Relaxed point defects in AgAlO2 (Pna21)

Each is one defect in a periodic cell, named by the atoms that it adds and removes. Nearby atoms may have rearranged, and its site needn't be the most stable one. Unless it was free, the lattice is the bulk crystal's, which may come from another functional.

One Ag vacancy (Ag15Al16O32), relaxed in r2SCAN:
63
Lattice="-5.3943 -6.9691 5.4175 5.3943 -6.9691 5.4175 5.3943 6.9691 5.4175" pbc="T T T"
O 0.651 -2.295 2.325
Al 2.35 -2.628 2.685
Al -0.345 -0.88 2.691
Ag 2.408 0.923 2.722
O 2.527 -3.024 4.391
O -0.123 -0.517 4.401
O 4.763 -4.676 5.048
O 2.065 -5.777 5.091
O -3.332 -5.747 5.087
O -0.618 -4.683 5.146
O 2.047 1.219 5.083
O 4.732 2.299 5.12
Al 0.361 -6.127 5.444
Al 3.067 -4.353 5.406
Ag 0.307 -2.548 5.41
Ag 2.981 -0.954 5.418
Al 3.023 2.647 5.447
Al -2.322 -4.349 5.461
O 5.561 -6.487 7.121
O 2.869 -3.951 7.108
O 5.561 0.458 7.143
O 0.205 -6.519 7.155
O -2.532 -3.964 7.165
O 2.865 3.004 7.164
O -2.049 -8.18 7.759
O 3.345 -8.173 7.775
O 0.637 -2.28 7.774
O 6.039 -2.291 7.772
O 3.343 -1.21 7.777
O 0.643 -9.284 7.942
Al -0.352 -7.861 8.143
Ag 2.411 -6.014 8.136
Al 2.337 -2.62 8.122
Al -0.361 -0.866 8.126
Ag 2.415 0.93 8.145
Ag 7.766 0.956 8.133
Al 2.352 -9.584 8.165
Ag -0.311 -4.452 8.167
Ag 5.099 -4.413 8.188
Al 7.734 -2.61 8.161
Al 5.043 -0.883 8.167
Ag 5.083 2.519 8.179
O -0.233 -7.414 9.849
O 2.504 -3.017 9.826
O -0.151 -0.463 9.824
O 5.188 -0.44 9.84
O 2.608 -9.96 9.871
O 7.985 -2.972 9.85
O 4.712 -4.761 10.427
O 2.019 -5.76 10.495
Al 0.36 -13.056 10.832
Ag 0.337 -9.483 10.837
Ag 2.983 -7.872 10.829
Al 5.742 -6.112 10.814
Al 3.06 -4.357 10.818
Ag 0.284 -2.533 10.803
Ag 8.315 -0.962 10.802
Ag 3.072 -0.947 10.795
Al 0.324 -6.094 10.86
O 5.547 -6.491 12.531
O 2.885 -3.974 12.529
O 3.334 -8.165 13.192
Ag 5.187 -4.394 13.41
